Relaxed surfaces of Y2Sc3Pd4Si6 (Immm)

Miller indices refer to the conventional cell with roughly a = 4.1 Å, b = 9.6 Å, c = 13.6 Å. A slab's termination, or an adsorbate's site, needn't be the most stable one. Unless it was free, the lattice is the bulk crystal's, which may come from another functional.

A (011) slab (8 Pd, 6 Sc, 12 Si and 4 Y atoms), relaxed in r2SCAN with the first 11 atoms held:
30
Lattice="4.0728 0 0 2.0364 8.3164 0 0 0 29.5978" pbc="T T F"
Pd 2.036 3.293 11.796
Pd 4.073 5.407 12.896
Si 2.036 1.142 13.006
Sc 2.036 7.583 13.677
Y 4.073 2.739 14.116
Si 2.036 4.884 14.153
Pd 2.036 0.758 15.444
Si 2.036 3.522 16.113
Sc 4.073 5.8 16.243
Si 2.036 8.078 16.373
Pd 4.073 2.526 17.042
Pd 2.036 6.294 7.926
Si 4.073 0.581 8.358
Si 4.073 5.067 8.446
Sc 2.036 2.778 8.733
Pd 4.073 7.996 9.178
Si 4.073 3.824 10.526
Y 2.036 5.947 10.583
Sc 4.073 1.135 11.053
Si 4.073 7.567 11.66
Si 2.036 6.695 18.31
Y 2.036 0.556 18.362
Sc 2.036 4.029 18.826
Si 4.073 2.186 19.48
Pd 4.073 6.122 19.556
Pd 2.036 8.312 20.574
Si 4.073 4.019 20.952
Sc 2.036 2.066 21.341
Si 4.073 7.637 21.65
Y 2.036 5.713 21.999

A (012) slab (16 Pd, 12 Sc, 24 Si and 8 Y atoms), relaxed in r2SCAN:
60
Lattice="4.0728 0 0 0 23.3862 0 0 0 25.5087" pbc="T T F"
Si 2.036 18.955 7.533
Sc 0 20.929 7.71
Si 2.036 6.415 7.919
Pd 0 5.162 8.348
Si 0 0.398 8.4
Y 2.036 2.461 8.423
Y 2.036 13.528 8.463
Pd 2.036 16.619 8.451
Sc 0 8.14 8.836
Si 0 15.527 9.124
Pd 2.036 22.786 9.156
Si 2.036 10.142 9.335
Pd 0 11.476 9.284
Sc 0 18.314 9.465
Si 2.036 20.292 9.475
Si 0 3.458 10.163
Sc 2.036 5.469 10.397
Si 0 13.685 10.603
Pd 0 1.024 10.787
Si 2.036 8.222 10.917
Y 0 21.45 11.101
Pd 2.036 12.556 11.217
Sc 2.036 15.812 11.425
Y 0 10.219 11.723
Pd 2.036 19.19 11.699
Si 2.036 0.096 11.873
Pd 0 7.255 11.94
Sc 2.036 2.785 12.117
Si 0 4.753 12.154
Si 0 17.945 12.24
Si 2.036 21.533 13.269
Si 2.036 11.339 13.354
Sc 0 13.306 13.392
Pd 2.036 8.836 13.569
Si 0 15.996 13.636
Y 2.036 5.873 13.786
Pd 0 20.288 13.81
Sc 0 0.279 14.084
Pd 0 3.535 14.292
Y 2.036 18.028 14.408
Si 0 7.87 14.592
Pd 2.036 15.067 14.722
Si 2.036 2.406 14.906
Sc 0 10.622 15.112
Si 2.036 12.633 15.346
Si 0 19.185 16.034
Sc 2.036 21.164 16.044
Pd 2.036 4.616 16.224
Si 0 5.949 16.174
Si 2.036 0.565 16.385
Pd 0 16.692 16.352
Sc 2.036 7.952 16.672
Y 0 2.564 17.046
Y 0 13.631 17.086
Si 2.036 15.694 17.108
Pd 0 22.859 17.057
Pd 2.036 10.929 17.16
Si 0 9.676 17.589
Sc 2.036 18.549 17.799
Si 0 20.523 17.975

A (013) slab (24 Pd, 18 Sc, 36 Si and 12 Y atoms), relaxed in r2SCAN:
90
Lattice="4.0728 0 0 0 31.581 0 0 0 27.6152" pbc="T T F"
Sc 0 0.2 8.182
Y 2.036 5.367 8.326
Si 2.036 10.793 8.352
Y 0 21.436 8.431
Si 0 26.786 8.62
Si 2.036 1.956 8.65
Pd 0 3.24 8.839
Sc 0 12.724 8.786
Pd 2.036 8.383 8.863
Si 0 18.166 8.941
Pd 2.036 19.297 8.979
Pd 0 24.383 9.098
Sc 2.036 28.632 9.087
Si 0 7.24 9.362
Si 2.036 23.221 9.495
Si 2.036 31.255 9.92
Sc 0 9.891 10.163
Pd 2.036 14.196 10.198
Si 0 15.343 10.165
Si 0 5.18 10.458
Si 2.036 11.805 10.476
Sc 2.036 25.834 10.454
Si 2.036 21.168 10.622
Si 0 27.746 10.783
Pd 0 30.216 10.843
Pd 2.036 3.97 10.881
Pd 0 19.843 10.896
Y 2.036 17.215 10.956
Y 0 1.582 11.08
Sc 2.036 7.188 11.68
Sc 0 23.036 11.883
Y 0 12.878 12.256
Pd 2.036 10.487 12.549
Y 2.036 28.614 12.592
Si 2.036 2.435 12.782
Pd 0 15.787 12.802
Si 0 18.235 12.757
Pd 0 26.265 12.806
Pd 2.036 31.551 12.797
Si 0 9.153 12.855
Sc 0 4.402 13.106
Sc 2.036 20.184 13.132
Si 2.036 25.004 13.175
Si 2.036 14.703 13.612
Si 0 30.476 13.684
Si 0 7.012 13.931
Si 2.036 22.786 14.003
Si 2.036 12.484 14.44
Sc 0 1.506 14.509
Sc 2.036 17.304 14.483
Si 2.036 3.472 14.834
Pd 2.036 5.937 14.818
Pd 0 11.224 14.809
Pd 0 21.701 14.813
Si 0 28.336 14.76
Si 0 19.253 14.858
Y 2.036 8.875 15.023
Pd 2.036 27.001 15.066
Y 0 24.61 15.36
Sc 0 14.452 15.732
Sc 2.036 30.301 15.935
Y 0 4.325 16.536
Pd 2.036 1.938 16.734
Pd 0 17.645 16.719
Y 2.036 20.273 16.659
Pd 0 7.272 16.772
Si 0 9.743 16.832
Si 2.036 16.321 16.993
Si 2.036 25.683 17.14
Si 0 0.727 17.157
Sc 2.036 11.655 17.161
Pd 2.036 23.292 17.417
Si 0 22.145 17.451
Sc 0 27.597 17.452
Si 2.036 6.234 17.695
Si 2.036 14.268 18.121
Si 0 30.249 18.253
Sc 2.036 8.856 18.528
Pd 0 13.105 18.517
Pd 2.036 18.192 18.636
Si 0 19.323 18.674
Pd 0 2.668 18.776
Sc 0 24.764 18.829
Pd 2.036 29.105 18.752
Si 2.036 3.952 18.965
Si 0 10.703 18.995
Y 0 16.052 19.184
Y 2.036 0.54 19.29
Si 2.036 26.696 19.263
Sc 0 5.707 19.433

A (123) slab (20 Pd, 15 Sc, 30 Si and 10 Y atoms), relaxed in r2SCAN:
75
Lattice="8.5621 0 0 -3.3235 12.058 0 0 0 27.1876" pbc="T T F"
Si 0.124 7.907 7.662
Si 5.614 3.342 7.781
Y -0.83 5.17 7.959
Si 4.236 11.612 8.141
Sc 5.122 0.558 8.237
Pd -0.312 10.118 8.524
Pd 7.458 1.954 8.607
Pd 6.322 7.923 8.626
Si 1.693 6.512 8.744
Sc 4.248 5.583 8.839
Sc 2.91 9.22 8.841
Y 1.594 0.827 8.866
Pd 1.577 4.014 8.887
Si 3.696 2.804 8.974
Si 5.692 10.16 9.183
Si 1.155 10.939 10.241
Si 6.505 6.237 10.315
Si 0.062 2.69 10.552
Sc 5.973 3.477 10.626
Y -0.016 8.187 10.61
Pd 3.998 1.154 10.93
Pd -0.05 5.069 11.06
Pd 2.558 6.932 11.089
Pd -1.506 10.938 11.107
Sc 3.887 12.047 11.151
Sc 5.137 8.571 11.412
Y 2.623 3.83 11.508
Si 4.653 5.783 11.639
Si 2.502 9.376 11.553
Si 1.361 1.152 11.834
Si 5.468 1.865 12.76
Si -1.136 9.323 12.943
Si 0.995 5.727 13.126
Sc -1.635 6.523 13.175
Y 0.872 11.279 13.162
Pd 5.029 4.166 13.471
Pd 0.96 8.155 13.506
Sc -0.395 3.034 13.594
Pd 2.742 1.902 13.716
Pd 3.488 9.971 13.681
Y 3.576 6.847 14.025
Sc -2.479 11.603 14.012
Si 6.776 0.341 14.062
Si 5.584 8.803 14.245
Si 2.303 4.203 14.427
Si 6.411 4.915 15.354
Si 3.119 0.285 15.549
Si 1.946 8.75 15.634
Y 5.149 2.238 15.68
Sc -0.689 9.554 15.775
Sc 0.561 6.079 16.037
Pd 7.822 0.999 16.128
Pd 5.954 7.188 16.08
Pd 1.89 11.194 16.098
Pd 3.774 4.914 16.258
Sc 1.799 2.59 16.562
Si -0.853 3.377 16.635
Y 4.465 9.939 16.578
Si 3.293 7.187 16.947
Si -2.057 11.889 16.873
Si -1.244 7.965 18.005
Si 4.076 3.264 18.213
Sc 3.523 0.485 18.348
Pd 6.195 2.054 18.301
Y 6.178 5.24 18.321
Sc 1.538 8.906 18.346
Si 2.755 11.614 18.443
Pd 0.314 4.114 18.581
Pd -1.874 10.203 18.561
Pd 4.76 8.007 18.664
Sc 2.65 5.509 18.95
Si 0.212 6.513 19.047
Y 0.04 0.898 19.229
Si 2.158 2.725 19.406
Si 4.324 10.219 19.525

A (001) slab (16 Pd, 12 Sc, 24 Si and 8 Y atoms), relaxed in r2SCAN with the first 24 atoms held:
60
Lattice="8.1457 0 0 0 9.4915 0 0 0 28.9588" pbc="T T F"
Si 0 4.746 12.535
Si 4.073 4.746 12.535
Si 2.036 1.193 13.322
Si 6.109 1.193 13.322
Si 2.036 8.298 13.322
Si 6.109 8.298 13.322
Pd 0 2.524 13.611
Pd 4.073 2.524 13.611
Pd 0 6.967 13.611
Pd 4.073 6.967 13.611
Y 2.036 4.746 14.479
Y 6.109 4.746 14.479
Y 0 0 15.106
Y 4.073 0 15.106
Pd 2.036 2.222 15.975
Pd 6.109 2.222 15.975
Pd 2.036 7.27 15.975
Pd 6.109 7.27 15.975
Si 0 3.552 16.263
Si 4.073 3.552 16.263
Si 0 5.939 16.263
Si 4.073 5.939 16.263
Si 2.036 0 17.05
Si 6.109 0 17.05
Y 0 0 7.793
Y 1.974 4.746 8.307
Y 6.171 4.746 8.307
Pd 0 2.485 9.245
Pd 0 7.007 9.245
Pd 4.073 2.497 9.348
Pd 4.073 6.995 9.348
Si 2.07 1.176 9.415
Si 6.076 1.176 9.415
Si 2.07 8.316 9.415
Si 6.076 8.316 9.415
Si 0 4.746 10.224
Si 4.073 4.746 10.164
Sc 0 0 11.446
Sc 4.073 0 11.362
Sc 2.03 3.124 11.377
Sc 6.115 3.124 11.377
Sc 2.03 6.367 11.377
Sc 6.115 6.367 11.377
Sc 0 1.615 18.219
Sc 4.073 1.629 18.225
Sc 2.021 4.746 18.177
Sc 6.125 4.746 18.177
Sc 0 7.876 18.219
Sc 4.073 7.863 18.225
Si 2.089 0 19.442
Si 6.057 0 19.442
Pd 2.014 2.328 20.119
Pd 6.132 2.328 20.119
Si 4.073 3.611 20.096
Si 4.073 5.88 20.096
Pd 2.014 7.164 20.119
Pd 6.132 7.164 20.119
Si 0 3.602 20.171
Si 0 5.889 20.171
Y 0 0 21.213

A (103) slab (16 Pd, 12 Sc, 24 Si and 8 Y atoms), relaxed in r2SCAN with the first 22 atoms held:
60
Lattice="9.4915 0 0 -4.7457 9.1632 0 0 0 27.2208" pbc="T T F"
Si 4.746 1.853 11.457
Pd 2.524 1.051 12.174
Pd 6.967 1.051 12.174
Sc 3.125 4.073 12.203
Sc 6.367 4.073 12.203
Pd -2.524 7.095 12.233
Pd 2.524 7.095 12.233
Si 4.746 6.293 12.95
Y 4.746 9.1 13.171
Si -1.193 2.624 13.5
Si 1.193 2.624 13.5
Sc 0 5.431 13.721
Si -1.193 8.238 13.942
Si 1.193 8.238 13.942
Y 4.746 1.762 14.271
Si 4.746 4.569 14.492
Pd 2.524 3.767 15.21
Pd 6.967 3.767 15.21
Sc -3.125 6.789 15.239
Sc 3.125 6.789 15.239
Pd 2.222 0.647 15.268
Pd 7.27 0.647 15.268
Si -1.146 2.859 7.995
Si 1.146 2.859 7.995
Sc 0 0.462 8.172
Y 0 5.635 8.174
Si 0 8.563 8.256
Sc 3.107 1.38 9.162
Sc 6.384 1.38 9.162
Pd 2.483 4.297 9.332
Pd 7.009 4.297 9.332
Pd -2.088 7.535 9.261
Pd 2.088 7.535 9.261
Si 4.746 3.569 9.822
Y 4.746 6.38 10.045
Si -3.524 9.032 10.512
Si 3.524 9.032 10.512
Sc 0 2.742 10.826
Si -1.196 5.54 10.878
Si 1.196 5.54 10.878
Y 0 8.226 11.191
Si 4.746 8.939 16.015
Y 0 2.596 16.237
Si -1.185 5.305 16.531
Si 1.185 5.305 16.531
Sc 0 8.153 16.6
Si 3.529 1.829 16.974
Si 5.962 1.829 16.974
Y 4.746 4.437 17.47
Si 4.746 7.273 17.668
Pd 2.028 3.391 18.077
Pd 7.463 3.391 18.077
Pd -2.491 6.527 18.063
Pd 2.491 6.527 18.063
Sc 1.613 0.346 18.294
Sc 7.879 0.346 18.294
Si 0 2.37 19.18
Y 0 5.279 19.282
Si -1.119 8.039 19.26
Si 1.119 8.039 19.26

A (015) slab (16 Pd, 12 Sc, 24 Si and 8 Y atoms), relaxed in r2SCAN with the first 25 atoms held:
60
Lattice="4.0728 0 0 2.0364 24.6919 0 0 0 27.7153" pbc="T T F"
Si 4.073 19.958 11.659
Sc 2.036 0.775 12.097
Y 4.073 13.93 12.19
Si 4.073 17.664 12.319
Pd 2.036 16.305 12.41
Pd 4.073 6.821 12.68
Si 2.036 5.463 12.771
Y 2.036 9.196 12.9
Sc 4.073 22.351 12.993
Si 2.036 3.169 13.431
Pd 2.036 12.036 13.639
Si 2.036 24.229 13.657
Sc 2.036 19.349 13.858
Pd 4.073 1.97 14.076
Si 2.036 14.468 14.059
Si 4.073 10.836 14.284
Sc 4.073 16.346 14.722
Y 4.073 4.809 14.815
Si 4.073 8.543 14.944
Pd 2.036 7.184 15.035
Pd 2.036 22.392 15.305
Si 4.073 21.033 15.396
Y 2.036 0.075 15.526
Sc 4.073 13.23 15.619
Si 4.073 18.74 16.056
Y 4.073 2.9 7.852
Si 4.073 8.093 8.676
Pd 4.073 5.607 8.773
Si 2.036 4.42 9.171
Sc 2.036 9.883 9.474
Si 2.036 2.137 9.685
Pd 4.073 0.988 10.091
Si 2.036 14.828 10.195
Sc 2.036 6.877 10.32
Y 2.036 18.316 10.273
Pd 4.073 16.07 10.372
Si 2.036 12.315 10.858
Si 4.073 8.668 10.962
Sc 4.073 3.821 11.328
Pd 4.073 11.085 11.416
Pd 2.036 21.152 11.36
Si 2.036 23.586 11.358
Pd 2.036 2.918 16.297
Sc 2.036 10.218 16.377
Si 2.036 15.12 16.353
Pd 2.036 17.55 16.361
Si 2.036 5.343 16.754
Si 4.073 1.733 17.036
Sc 4.073 7.14 17.395
Y 2.036 20.429 17.443
Pd 4.073 22.647 17.378
Pd 2.036 13.029 17.628
Si 2.036 23.886 17.807
Si 4.073 11.861 18.002
Sc 4.073 4.186 18.28
Sc 2.036 0.829 18.61
Si 4.073 9.594 18.569
Pd 2.036 8.414 18.954
Si 2.036 5.937 19.051
Y 2.036 11.13 19.865

A (141) slab (24 Pd, 18 Sc, 36 Si and 12 Y atoms), relaxed in r2SCAN:
90
Lattice="10.3192 0 0 -3.6908 12.6181 0 0 0 26.5446" pbc="T T F"
Y -0.334 5.293 7.623
Si 0.652 2.593 7.798
Si 1.392 10.018 7.945
Sc -1.227 10.776 7.871
Pd 2.489 1.044 8.146
Si -0.055 8.174 8.142
Si 7.082 5.055 8.152
Pd 2.758 3.947 8.375
Y 5.392 0.148 8.506
Si 5.265 3.247 8.502
Si 4.564 12.152 8.538
Sc 8.089 2.463 8.643
Sc 2.541 7.598 8.651
Pd 4.755 5.912 8.849
Pd 6.081 10.315 8.895
Y 7.718 7.718 9.433
Pd 3.29 10.107 9.63
Sc 0.239 0.539 9.76
Si 4.934 8.171 9.906
Pd 0.25 3.653 10.036
Si -0.715 12.276 10.044
Si 8.574 4.994 10.089
Si 2.515 5.376 10.319
Pd 0.43 6.75 10.309
Si -2.289 10.515 10.326
Si 5.993 2.155 10.62
Sc 0.417 9.735 10.573
Y 3.073 2.445 10.693
Pd 7.516 0.266 10.766
Sc 5.831 4.944 10.902
Y 5.504 10.453 11.66
Pd 0.997 12.616 11.742
Si 2.604 10.769 11.942
Si 0.562 2.264 12.031
Sc 8.191 3.058 11.986
Si 6.108 7.616 12.033
Pd 8.157 6.262 12.121
Si 9.328 0.545 12.401
Sc 3.038 7.792 12.383
Pd -2.017 9.243 12.392
Si 0.051 7.889 12.548
Sc -1.953 12.321 12.517
Si 3.543 4.752 12.558
Y 0.627 5.033 12.718
Pd 5.163 2.865 12.838
Pd 2.287 2.585 13.706
Y 6.824 0.418 13.827
Si 3.908 0.699 13.986
Sc 5.713 5.748 14.028
Si 3.709 10.18 13.997
Si 8.442 4.905 14.143
Pd 5.777 8.826 14.153
Sc 0.722 10.277 14.161
Pd 5.922 11.806 14.424
Si 6.888 3.186 14.514
Si -2.348 10.453 14.512
Sc 9.579 2.393 14.559
Si 1.156 7.3 14.602
Pd 2.763 5.453 14.803
Y -1.744 7.616 14.884
Sc 1.62 0.507 15.643
Pd -0.066 5.185 15.778
Y 4.377 3.006 15.852
Si 1.457 3.296 15.924
Sc 3.342 8.334 15.971
Si 4.936 0.075 16.225
Si 6.049 7.553 16.218
Pd 3.33 11.319 16.235
Si 9.196 0.457 16.455
Pd 7.2 1.798 16.508
Si 4.475 5.792 16.501
Si -1.174 9.898 16.639
Sc 7.212 4.912 16.784
Pd 0.469 7.962 16.915
Y 6.361 10.35 17.112
Pd 7.998 7.754 17.649
Pd -0.995 12.157 17.695
Sc -0.639 2.988 17.902
Sc 1.219 10.47 17.893
Si 2.185 2.204 18.042
Y 2.058 5.303 18.039
Si -0.804 5.916 18.007
Pd 4.693 1.504 18.17
Si 0.368 0.396 18.393
Pd 4.961 4.407 18.398
Si 3.815 9.895 18.403
Si 2.367 8.051 18.6
Si 6.799 2.858 18.747
Sc 4.987 7.293 18.674
Y 7.785 0.158 18.921

A (103) slab (32 Pd, 24 Sc, 48 Si and 16 Y atoms), relaxed in r2SCAN:
120
Lattice="10.3192 0 0 -1.589 16.8564 0 0 0 27.4421" pbc="T T F"
Si 0.418 14.529 8.008
Si 1.456 16.567 7.998
Y 9.341 5.831 8.165
Si 6.369 6.131 8.195
Si 7.418 8.11 8.2
Y 3.408 14.291 8.173
Sc -1.198 16.644 8.198
Si 1.601 4.468 8.256
Si 6.016 12.961 8.254
Sc 4.121 5.027 9.136
Sc 7.028 10.584 9.143
Sc 2.642 2.116 9.168
Sc 8.54 13.461 9.176
Pd 4.948 0.218 9.329
Pd -0.241 3.082 9.261
Pd 1.106 12.693 9.348
Pd 6.076 15.257 9.27
Pd 7.068 4.198 9.356
Pd 1.627 6.775 9.351
Pd 9.391 8.644 9.38
Pd 4.145 11.624 9.357
Si 5.357 2.559 9.763
Si -0.563 10.993 9.782
Y 7.849 1.265 10.03
Y 1.952 9.692 9.959
Si 0.446 1.143 10.544
Si 3.701 7.405 10.468
Si 4.826 9.569 10.476
Si 8.056 15.821 10.548
Sc 0.844 15.594 10.847
Si 8.749 4.794 10.887
Si -0.478 6.909 10.903
Sc 6.776 7.181 10.866
Si 2.791 13.27 10.902
Si 3.887 15.378 10.89
Y 1.367 4.613 11.176
Y 5.748 13.077 11.187
Si 3.885 3.333 11.412
Si 8.264 11.754 11.43
Sc 5.051 0.903 12.194
Pd 2.091 1.781 12.209
Sc 6.548 3.784 12.197
Pd 4.103 5.695 12.198
Pd 1.513 7.416 12.237
Sc 9.428 9.313 12.207
Pd 6.46 10.219 12.198
Pd 3.539 11.352 12.232
Sc 0.604 12.208 12.207
Pd 8.488 14.11 12.211
Pd 5.86 15.848 12.249
Pd 9.491 2.914 12.253
Si 7.754 1.327 12.923
Si 1.799 9.758 12.906
Y 10.248 0.03 13.217
Y 4.301 8.468 13.175
Si 6.119 6.165 13.529
Si 7.228 8.305 13.545
Si 0.168 14.587 13.547
Si 1.277 16.725 13.531
Sc 9.15 5.937 13.662
Sc 3.271 14.352 13.78
Si 0.825 3.564 13.911
Si 1.933 5.702 13.895
Si 5.193 11.984 13.897
Si 6.302 14.124 13.913
Y 3.762 3.403 14.225
Y 8.12 11.821 14.267
Si 6.256 2.106 14.52
Si 0.303 10.531 14.536
Pd 4.519 0.519 15.189
Pd 1.6 1.652 15.233
Sc 8.959 2.53 15.248
Pd 6.561 4.441 15.193
Pd 3.933 6.179 15.231
Sc 1.498 8.081 15.235
Pd 8.882 8.938 15.21
Pd 5.961 10.071 15.244
Sc 2.993 10.976 15.235
Pd 0.589 12.873 15.205
Pd 8.318 14.594 15.244
Sc 5.873 16.505 15.245
Si 10.125 0.1 16.03
Si 4.157 8.536 16.012
Y 6.673 7.213 16.255
Y 0.735 15.676 16.266
Si 9.63 7.02 16.54
Si 2.58 13.38 16.539
Sc 1.258 4.695 16.595
Si 8.534 4.911 16.552
Sc 5.645 13.108 16.576
Si 3.672 15.496 16.555
Si 3.245 2.29 16.898
Si 4.364 4.468 16.894
Si 7.595 10.72 16.966
Si 8.72 12.884 16.974
Y 6.161 2.168 17.412
Y 0.149 10.598 17.483
Si 8.653 0.874 17.679
Si 2.664 9.296 17.66
Pd 9.062 3.215 18.113
Pd 0.996 7.597 18.094
Pd 8.276 8.665 18.085
Pd 3.03 11.645 18.062
Pd 0.475 13.514 18.091
Pd 5.353 16.092 18.086
Pd 3.932 0.351 18.181
Pd 6.345 5.032 18.172
Sc 1.049 1.317 18.274
Sc 3.88 6.828 18.266
Sc 5.393 9.705 18.299
Sc 8.3 15.262 18.306
Sc 3.3 3.645 19.244
Si 6.405 7.328 19.188
Si 5.003 12.18 19.242
Si 6.052 14.159 19.247
Si 0.501 15.821 19.186
Y 9.013 5.998 19.269
Y 3.08 14.459 19.278
Si 0.645 3.722 19.445
Si 1.684 5.76 19.434
